Relaxed structures from a DFT study of randomly placed Sc atoms on Al sites in Al3Sc (Pm-3m); 5.8 per 100 lattice sites, or 8% of the Al sites

They can include metastable forms, forms that only their symmetry keeps from distorting, and reference structures, such as a clean host or a free molecule. Many lattices were held, and may come from another functional. Learned potentials proposed many of the starting structures, and made any amorphous part.

A periodic cell (144 Al and 64 Sc atoms), relaxed in PBEsol with the lattice free:
208
Lattice="0.002 8.2468 -12.3511 0.0001 12.3822 8.2422 16.4801 0.0012 -0.0018" pbc="T T T"
Sc 12.369 8.257 -12.329
Sc 16.479 8.268 -12.333
Al 2.047 8.238 -10.301
Al 6.18 8.215 -10.284
Al 10.319 8.247 -10.296
Al 14.431 8.26 -10.286
Al 4.079 10.284 -10.283
Al 8.302 10.296 -10.289
Al 12.367 10.335 -10.302
Al 16.479 10.31 -10.288
Al 10.323 6.174 -8.252
Sc 12.364 8.324 -8.284
Sc 6.195 10.321 -8.305
Al 2.023 6.197 -8.19
Al 6.206 6.222 -8.228
Al 14.404 6.22 -8.243
Sc 4.061 8.201 -8.24
Sc 8.308 8.205 -8.25
Sc 0.001 8.279 -8.224
Al 2.06 10.309 -8.231
Al 10.297 10.317 -8.231
Al 14.431 10.323 -8.227
Sc 0.01 12.354 -8.245
Sc 4.061 12.421 -8.231
Sc 8.306 12.421 -8.237
Sc 12.36 12.356 -8.233
Al 2.048 14.414 -8.228
Al 10.309 14.405 -8.215
Al 6.194 14.451 -8.188
Al 6.218 4.13 -6.173
Al 4.116 6.241 -6.163
Al 8.277 6.213 -6.19
Sc 12.371 6.181 -6.178
Al 16.442 6.221 -6.165
Al 2.045 8.252 -6.161
Al 6.192 8.259 -6.199
Al 10.322 8.263 -6.165
Al 14.412 8.272 -6.175
Al 4.123 10.293 -6.215
Al 8.253 10.308 -6.194
Al 12.363 10.3 -6.176
Al 16.47 10.306 -6.181
Al 2.045 12.371 -6.174
Al 6.198 12.377 -6.199
Al 10.305 12.37 -6.166
Al 14.428 12.377 -6.165
Al 4.122 14.413 -6.154
Al 8.235 14.427 -6.154
Al 2.043 16.497 -6.158
Al 6.211 16.504 -6.197
Sc 14.418 16.467 -6.154
Al 0.022 14.412 -6.142
Al 12.341 14.415 -6.122
Al 10.311 16.493 -6.135
Sc 4.113 4.125 -4.266
Sc 16.438 4.121 -4.18
Sc 8.291 4.187 -4.215
Al 6.178 6.209 -4.162
Sc 4.13 12.297 -4.18
Sc 4.179 16.562 -4.234
Sc 12.368 4.057 -4.059
Al 2.042 6.203 -4.13
Al 10.334 6.211 -4.108
Al 14.412 6.198 -4.097
Sc 4.124 8.281 -4.112
Sc 8.236 8.252 -4.107
Sc 16.474 8.276 -4.113
Al 2.066 10.289 -4.125
Al 6.199 10.303 -4.147
Al 10.267 10.298 -4.119
Al 14.437 10.318 -4.118
Sc 0.047 12.284 -4.103
Sc 12.302 12.281 -4.089
Sc 8.245 12.368 -4.125
Al 2.073 14.433 -4.113
Al 6.181 14.42 -4.143
Al 10.288 14.42 -4.111
Sc 14.416 14.409 -4.075
Sc 8.24 16.507 -4.118
Sc 0.056 16.56 -4.085
Al 2.069 18.596 -4.14
Al 6.196 18.579 -4.114
Al 10.292 18.574 -4.097
Al 14.422 18.594 -4.114
Sc 4.12 20.618 -4.105
Sc 12.377 8.32 -4.048
Sc 12.257 16.555 -4.031
Sc 8.252 20.566 -4.05
Al 4.146 2.063 -2.071
Sc 2.1 4.12 -2.073
Sc 6.131 4.167 -2.055
Al 0.003 6.18 -2.058
Al 4.097 6.183 -2.072
Al 8.258 6.161 -2.065
Al 12.367 6.176 -2.083
Al 2.037 8.22 -2.069
Al 6.18 8.23 -2.062
Al 10.298 8.242 -2.074
Al 4.125 10.329 -2.066
Al 8.231 10.322 -2.073
Al 6.179 12.35 -2.068
Al 14.43 12.33 -2.052
Al 10.26 12.382 -2.058
Sc 4.122 14.42 -2.071
Al 8.201 14.43 -2.059
Al 12.303 14.419 -2.081
Al 6.154 16.512 -2.067
Al 14.435 16.54 -2.067
Al 4.166 18.562 -2.06
Al 0.006 2.074 -2.048
Sc 8.232 2.059 -2.046
Al 12.349 2.07 -2.013
Al 10.283 4.144 -2.044
Al 14.446 4.131 -2.049
Al 14.448 8.237 -2.05
Al 0.007 10.294 -2.038
Al 12.358 10.313 -2.009
Al 2.077 12.359 -2.04
Al 0.068 14.418 -2.034
Al 10.255 16.501 -2.037
Sc 2.084 16.576 -2.022
Al 8.236 18.547 -2.043
Al 12.363 18.595 -2.019
Al 16.448 18.6 -2.016
Sc 8.288 8.242 -0.071
Sc 12.36 8.186 -0.062
Sc 4.068 8.277 -0.056
Sc 12.342 12.442 -0.056
Sc 12.365 16.442 -0.069
Al 2.05 2.066 0.019
Al 6.195 2.063 0.042
Al 10.308 2.058 0.033
Al 14.419 2.065 0.005
Sc 12.38 4.138 -0.003
Sc 16.434 4.12 0.049
Al 2.038 6.181 0.007
Al 6.175 6.215 0.018
Al 10.316 6.181 -0.005
Al 14.436 6.186 0.008
Sc 0.003 8.248 0.01
Al 2.046 10.311 0.012
Al 6.197 10.293 -0.012
Al 10.291 10.327 -0.042
Al 14.423 10.306 0.017
Sc 0.002 12.358 0.006
Sc 8.227 12.384 0.001
Al 2.077 14.448 -0.011
Al 6.179 14.425 0.008
Al 10.264 14.448 -0.019
Al 14.433 14.425 -0.025
Sc 8.217 16.507 0.006
Sc 4.103 4.135 0.122
Sc 8.292 4.175 0.102
Sc 4.133 12.308 0.051
Sc 16.41 16.523 0.071
Sc 4.18 16.568 0.128
Al 12.385 6.171 2.041
Al 2.083 8.248 2.037
Al 10.295 8.212 2.031
Al 8.281 10.298 2.038
Sc 12.321 10.33 2.033
Al 2.06 12.379 2.047
Al 10.294 12.406 2.028
Al 4.141 14.402 2.043
Al 16.469 14.427 2.044
Al 12.349 14.458 2.039
Al 2.023 16.509 2.041
Al 10.326 16.504 2.028
Al 2.031 4.13 2.065
Al 10.334 4.132 2.069
Al 14.416 4.122 2.068
Al 6.182 4.204 2.084
Al 4.092 6.231 2.078
Al 8.271 6.223 2.073
Al 16.467 6.182 2.05
Sc 6.189 8.249 2.084
Al 14.4 8.244 2.093
Al 4.108 10.293 2.078
Al 16.47 10.33 2.055
Al 6.186 12.354 2.068
Al 14.401 12.386 2.068
Al 8.227 14.44 2.06
Al 14.385 16.49 2.068
Al 14.441 6.179 4.107
Sc 12.264 8.143 4.112
Sc 0.111 8.209 4.068
Al 2.05 10.348 4.122
Al 6.178 10.312 4.137
Sc 14.406 10.335 4.139
Sc 8.252 12.323 4.076
Sc 0.058 12.437 4.116
Sc 4.104 12.371 4.103
Al 6.211 14.449 4.124
Al 14.442 14.429 4.136
Al 2.062 14.452 4.1
Al 10.259 14.46 4.098
Sc 4.044 8.254 4.204
Sc 8.321 8.261 4.195
Al 10.333 10.339 4.157
Sc 12.301 12.513 4.169
Al 0.011 10.334 6.173
Al 8.252 10.34 6.199
Al 12.332 10.315 6.167
Al 4.133 10.363 6.17
Al 2.061 12.417 6.196
Al 6.186 12.384 6.178
Al 10.285 12.358 6.222
Al 14.431 12.416 6.195

A periodic cell (144 Al and 64 Sc atoms), relaxed in PBEsol with the lattice free:
208
Lattice="-12.3719 -8.2491 -4.1195 -8.2417 4.1224 12.3437 -4.125 12.3724 -8.2336" pbc="T T T"
Al -14.449 4.11 -10.291
Al -12.365 6.133 -10.28
Al -10.271 8.254 -10.254
Sc -12.268 8.175 -8.275
Al -14.422 -2.105 -8.2
Al -14.464 2.066 -8.245
Sc -12.393 4.11 -8.221
Sc -16.455 4.158 -8.229
Al -10.283 6.149 -8.227
Al -14.429 6.175 -8.239
Sc -8.229 8.234 -8.236
Al -6.153 10.288 -8.206
Al -14.433 -0.01 -6.167
Sc -10.345 -0.031 -6.194
Al -16.5 2.059 -6.179
Al -12.395 2.067 -6.167
Al -8.234 2.078 -6.173
Al -18.578 4.106 -6.186
Al -14.44 4.13 -6.162
Al -10.317 4.117 -6.187
Al -16.537 6.159 -6.175
Al -12.35 6.18 -6.173
Al -8.236 6.196 -6.204
Sc -14.456 8.219 -6.182
Al -10.308 8.242 -6.177
Al -6.176 8.22 -6.17
Al -8.241 10.284 -6.155
Al -4.11 10.297 -6.161
Al -12.381 -2.065 -6.131
Al -6.162 12.351 -6.149
Sc -8.211 0.04 -4.155
Al -6.161 2.081 -4.159
Sc -8.23 4.217 -4.18
Sc -12.452 -4.204 -4.106
Al -14.448 -2.073 -4.107
Sc -16.489 0 -4.117
Sc -12.503 0.066 -4.058
Al -18.566 2.06 -4.14
Al -14.473 2.093 -4.119
Al -10.318 2.088 -4.11
Sc -16.512 4.12 -4.112
Sc -12.386 4.136 -4.121
Sc -4.162 4.156 -4.063
Al -18.589 6.133 -4.124
Al -14.434 6.18 -4.08
Al -10.324 6.165 -4.117
Al -6.169 6.225 -4.122
Sc -16.574 8.174 -4.13
Sc -12.299 8.225 -4.067
Sc -8.31 8.171 -4.111
Sc -4.057 8.192 -4.105
Al -10.29 10.293 -4.127
Sc -6.19 10.282 -4.117
Sc -8.324 12.411 -4.124
Sc -10.354 -2.093 -3.949
Al -12.377 -6.234 -2.083
Al -14.486 -4.135 -2.075
Al -16.5 -2.053 -2.063
Al -10.303 0.121 -2.058
Al -16.517 2.066 -2.08
Al -12.382 2.117 -2.054
Sc -8.156 2.15 -2.054
Al -18.569 4.106 -2.055
Al -14.433 4.13 -2.073
Al -10.313 4.147 -2.06
Al -2.055 4.119 -2.067
Al -12.37 6.179 -2.055
Al -6.181 8.242 -2.054
Al -14.442 8.284 -2.093
Sc -16.639 10.326 -2.082
Al -12.364 10.312 -2.059
Al -8.261 10.289 -2.065
Al -10.327 12.369 -2.057
Al -8.273 14.41 -2.07
Al -10.338 -4.247 -2.027
Al -12.522 -2.07 -2.043
Al -8.166 -2.017 -2.03
Al -14.491 0.021 -2.049
Sc -6.084 0.036 -2.036
Al -4.077 2.069 -2.044
Al -6.165 4.186 -2.03
Al -20.615 6.171 -2.047
Al -16.504 6.168 -2.039
Al -8.252 6.173 -2.042
Al -4.13 6.194 -2.036
Al -18.581 8.133 -2.023
Al -10.307 8.252 -2.034
Sc -12.515 -4.224 -0.061
Sc -10.358 -2.061 -0.079
Al -14.476 -6.243 -0.006
Sc -16.497 -4.126 -0.002
Al -14.458 -2.05 -0.009
Al -6.154 -2.059 0.031
Sc -16.527 0.008 -0.013
Sc -12.452 0.087 -0.016
Al -2.061 2.046 0.011
Al -18.555 2.086 -0.023
Al -14.448 2.077 -0.018
Al -10.314 2.1 -0.009
Al -6.164 2.082 0.035
Sc -20.681 4.058 -0.013
Sc -16.436 4.069 -0.004
Sc -4.106 4.146 0.006
Sc -12.381 4.151 -0.001
Al -22.683 6.162 -0.014
Al -14.432 6.182 -0.012
Al -10.323 6.198 0.001
Al -6.169 6.209 0.005
Sc -20.673 8.216 0.041
Sc -16.444 8.224 0.04
Sc -12.365 8.236 -0.002
Sc -8.253 8.235 0.005
Al -14.442 10.335 -0.024
Al -10.301 10.295 -0.017
Sc -12.305 12.371 0.039
Sc -8.273 12.36 -0.01
Al -10.31 14.433 0.002
Sc -8.242 0.022 0.078
Sc -4.027 -0.014 0.068
Sc -8.254 4.213 0.056
Sc -18.554 6.114 0.118
Al -18.543 10.246 0.097
Al -14.458 -4.143 2.027
Al -16.518 -2.063 2.039
Al -12.411 -2.099 2.01
Al -8.26 -2.114 2.039
Al -18.574 -0.001 2.038
Al -14.466 0.015 2.001
Al -10.326 0.018 2.045
Al -6.153 -0.006 2.023
Al -20.602 2.03 2.048
Al -16.496 2.067 2.033
Al -12.365 2.117 2.029
Al -8.237 2.11 2.034
Al -4.128 2.074 2.049
Al -22.698 4.091 2.034
Al -14.411 4.141 2.044
Al -12.362 6.188 2.05
Al -14.424 8.26 2.044
Al -6.176 8.254 2.029
Al -12.37 10.308 2.038
Al -8.249 10.311 2.029
Al -14.397 12.371 2.048
Al -10.302 12.353 2.049
Al -18.567 4.042 2.071
Al -6.168 4.135 2.057
Al -10.314 4.152 2.066
Al -20.678 6.172 2.057
Al -16.436 6.192 2.059
Al -8.242 6.203 2.061
Al -18.549 8.234 2.083
Al -10.307 8.243 2.055
Al -16.468 10.291 2.066
Al -12.343 14.437 2.052
Sc -16.496 -4.188 4.034
Al -14.452 -2.059 3.964
Sc -8.159 0.022 4.036
Sc -16.495 0.051 4.019
Sc -12.443 0.086 3.977
Sc -12.411 8.25 4.049
Sc -8.183 8.262 4.043
Al -18.527 -2.078 4.117
Al -10.326 -2.07 4.102
Al -18.551 2.063 4.082
Al -14.439 2.102 4.1
Al -10.299 2.085 4.077
Al -6.187 2.094 4.113
Sc -20.696 4.121 4.064
Sc -16.434 4.133 4.068
Sc -12.373 4.142 4.111
Sc -8.228 4.137 4.089
Al -18.558 6.181 4.064
Al -14.415 6.196 4.101
Al -10.294 6.204 4.087
Al -6.182 6.187 4.09
Sc -16.459 8.251 4.129
Al -14.415 10.317 4.126
Al -10.319 10.279 4.08
Sc -12.355 12.366 4.091
Sc -12.358 16.48 4.099
Sc -20.547 -0.013 4.169
Al -18.526 -4.13 6.148
Sc -10.307 -0.017 6.124
Al -14.421 0.148 6.146
Al -12.357 2.052 6.14
Al -10.267 4.15 6.139
Al -20.593 -2.086 6.169
Sc -16.347 -2.043 6.151
Al -18.518 -0.001 6.209
Al -16.498 2.054 6.182
Al -8.223 2.061 6.157
Al -14.408 4.144 6.158
Al -6.193 4.124 6.159
Al -12.371 6.217 6.158
Al -8.214 6.197 6.165
Al -14.396 8.249 6.161
Sc -10.29 8.239 6.179
Al -12.37 10.293 6.153
Al -18.538 -2.061 8.201
Al -10.262 2.044 8.237
Al -14.416 2.097 8.22
Sc -12.28 4.116 8.157
Sc -8.237 4.12 8.229
Al -10.276 6.202 8.24
Sc -16.421 -0.02 8.314
Sc -12.397 0.059 8.334
Al -12.293 2.078 10.319
Al -10.296 4.125 10.284

A periodic cell (144 Al and 64 Sc atoms), relaxed in PBEsol with the lattice free:
208
Lattice="-4.118 12.3804 0.0009 0 -0.0012 -16.5006 -16.4698 -4.126 -0.0003" pbc="T T T"
Al -14.4 -2.073 -16.477
Al -10.274 -2.07 -16.499
Sc -16.455 -0.014 -16.495
Sc -8.24 0 -16.498
Sc -4.14 0.004 -16.494
Al -14.386 2.069 -16.495
Al -6.193 2.073 -16.482
Al -2.065 2.068 -16.472
Al -18.534 6.19 -16.494
Al -14.388 6.193 -16.487
Al -10.293 6.193 -16.491
Al -6.202 6.182 -16.49
Al -2.065 6.197 -16.466
Sc -16.462 4.132 -16.39
Sc -12.291 4.137 -16.447
Sc -4.154 4.171 -16.434
Sc -4.174 8.235 -16.444
Al -16.543 -2.079 -14.455
Al -12.279 -2.066 -14.452
Al -10.261 -0.005 -14.468
Al -2.09 0.023 -14.46
Al -14.376 0.063 -14.479
Al -16.468 2.072 -14.455
Al -12.319 2.08 -14.468
Al -2.09 4.133 -14.461
Al -16.441 6.202 -14.471
Al -18.523 8.189 -14.47
Al -14.375 8.248 -14.465
Al -4.162 10.304 -14.462
Al -6.191 0.006 -14.432
Al -8.224 2.064 -14.443
Al -4.131 2.063 -14.445
Al -18.564 4.142 -14.446
Al -14.364 4.123 -14.449
Al -10.275 4.138 -14.429
Al -6.204 4.127 -14.429
Al -12.329 6.202 -14.436
Al -8.242 6.2 -14.434
Al -4.147 6.195 -14.412
Al -10.292 8.24 -14.435
Al -6.214 8.211 -14.424
Al -12.343 10.312 -14.444
Sc -8.234 10.299 -14.416
Sc -14.4 -2.083 -12.494
Sc -16.515 0.059 -12.512
Sc -12.266 0.11 -12.454
Sc -16.46 4.188 -12.455
Al -10.313 -2.069 -12.388
Sc -8.247 -0.002 -12.387
Al -14.406 2.084 -12.384
Al -10.264 2.087 -12.391
Al -6.204 2.061 -12.377
Al -2.039 2.061 -12.386
Sc -12.338 4.118 -12.388
Sc -8.238 4.127 -12.39
Sc -4.146 4.107 -12.397
Al -18.538 6.192 -12.382
Al -14.359 6.171 -12.38
Al -10.307 6.176 -12.377
Al -2.089 6.211 -12.405
Sc -16.396 8.13 -12.441
Sc -12.357 8.25 -12.376
Sc -4.126 8.281 -12.392
Al -10.308 10.319 -12.363
Sc -4.184 12.283 -12.442
Sc -4.134 0.056 -12.343
Al -6.177 6.183 -12.345
Sc -8.256 8.194 -12.321
Al -6.212 10.297 -12.344
Al -14.4 0.038 -10.356
Al -2.049 4.097 -10.369
Al -18.525 8.24 -10.351
Sc -12.419 -2.07 -10.324
Al -8.249 -2.05 -10.326
Sc -16.391 -2.035 -10.32
Al -10.288 0.006 -10.322
Al -6.199 0.002 -10.319
Al -2.051 0.002 -10.305
Al -8.236 2.04 -10.342
Al -4.113 2.044 -10.327
Sc -16.523 2.059 -10.323
Al -12.382 2.067 -10.315
Al -14.409 4.116 -10.307
Al -10.308 4.128 -10.344
Al -6.182 4.081 -10.309
Al -18.522 4.156 -10.335
Al -16.47 6.178 -10.312
Al -12.367 6.168 -10.326
Al -8.274 6.167 -10.317
Al -4.042 6.208 -10.333
Al -14.421 8.235 -10.325
Al -10.325 8.254 -10.319
Al -6.16 8.296 -10.328
Al -8.244 10.343 -10.347
Al -4.093 10.341 -10.324
Sc -8.246 0.004 -8.253
Sc -4.136 -0.007 -8.254
Al -14.417 2.066 -8.263
Al -10.293 2.054 -8.259
Al -6.189 2.076 -8.274
Sc -8.329 4.067 -8.317
Sc -4.008 4.053 -8.301
Al -18.518 6.208 -8.259
Al -14.374 6.169 -8.259
Al -10.287 6.211 -8.256
Sc -6.139 6.199 -8.329
Sc -12.399 8.249 -8.313
Sc -8.24 8.32 -8.328
Sc -4.082 8.353 -8.252
Al -10.322 10.325 -8.28
Al -14.393 -2.082 -8.181
Al -10.301 -2.069 -8.24
Sc -16.535 -0.002 -8.178
Sc -12.293 0.044 -8.222
Al -2.041 2 -8.242
Sc -12.315 4.125 -8.25
Sc -16.471 4.196 -8.183
Al -2.084 6.235 -8.227
Sc -16.431 8.175 -8.19
Al -6.186 10.325 -8.241
Sc -4.121 12.31 -8.187
Al -16.47 -2.087 -6.168
Al -12.355 -2.06 -6.19
Al -10.286 -0.011 -6.172
Al -6.197 -0.008 -6.189
Al -2.065 0.003 -6.176
Al -4.111 2.046 -6.158
Al -16.487 2.059 -6.189
Al -12.334 2.054 -6.168
Al -8.24 2.057 -6.172
Al -18.56 4.136 -6.175
Al -14.366 4.119 -6.188
Al -10.263 4.144 -6.188
Sc -6.176 4.139 -6.196
Al -2.073 4.117 -6.155
Al -16.453 6.215 -6.165
Al -12.351 6.217 -6.191
Al -8.225 6.196 -6.209
Al -4.114 6.184 -6.215
Al -6.217 8.235 -6.204
Al -18.52 8.262 -6.156
Al -14.375 8.258 -6.175
Sc -10.291 8.294 -6.183
Al -12.379 10.304 -6.186
Al -8.218 10.312 -6.189
Al -4.128 10.329 -6.158
Sc -14.431 0.024 -6.109
Sc -4.123 -0.063 -4.156
Sc -16.465 4.135 -4.235
Sc -12.28 4.139 -4.163
Al -2.075 6.216 -4.153
Sc -4.185 8.263 -4.159
Al -14.405 -2.075 -4.083
Al -10.284 -2.072 -4.115
Sc -16.543 -0.021 -4.056
Sc -12.28 -0.022 -4.063
Sc -8.261 -0.009 -4.114
Al -10.289 2.048 -4.106
Al -2.065 2.014 -4.133
Al -14.391 2.064 -4.095
Al -6.185 2.059 -4.115
Sc -4.083 4.16 -4.104
Al -18.529 6.196 -4.122
Al -14.401 6.185 -4.147
Al -10.275 6.223 -4.12
Al -6.21 6.18 -4.11
Sc -20.58 8.246 -4.112
Sc -16.45 8.266 -4.125
Sc -12.398 8.258 -4.057
Al -10.318 10.312 -4.095
Al -6.166 10.333 -4.124
Sc -8.301 4.113 -4.048
Sc -8.185 8.286 -4.027
Al -14.402 0.012 -2.07
Al -6.185 -0.006 -2.064
Al -2.05 -0.023 -2.059
Sc -4.09 2.078 -2.052
Sc -18.516 4.113 -2.064
Sc -14.428 4.131 -2.066
Al -6.188 4.141 -2.058
Al -16.478 6.186 -2.055
Al -8.234 6.179 -2.054
Al -18.524 8.239 -2.055
Al -10.309 8.245 -2.062
Al -4.124 10.309 -2.051
Al -16.487 -2.083 -2.044
Al -12.341 -2.082 -2.049
Al -8.224 -2.051 -2.047
Al -10.276 0.002 -2.038
Al -8.222 2.047 -2.047
Al -16.462 2.076 -2.038
Al -12.349 2.076 -2.047
Al -10.316 4.132 -2.038
Al -2.067 4.179 -2.009
Al -12.34 6.178 -2.047
Al -4.153 6.202 -2.039
Al -14.42 8.226 -2.042
Al -6.15 8.253 -2.042
Al -8.244 10.337 -2.041
Sc -8.24 8.207 -0.062
Sc -12.328 -0.01 -0.015
Al -10.283 2.053 -0.001
Sc -8.257 4.132 0
Sc -20.583 8.254 0.001
Sc -16.457 8.267 0.002
Sc -12.341 8.258 -0.007
Al -10.305 10.315 0
Al -6.184 10.315 -0.013
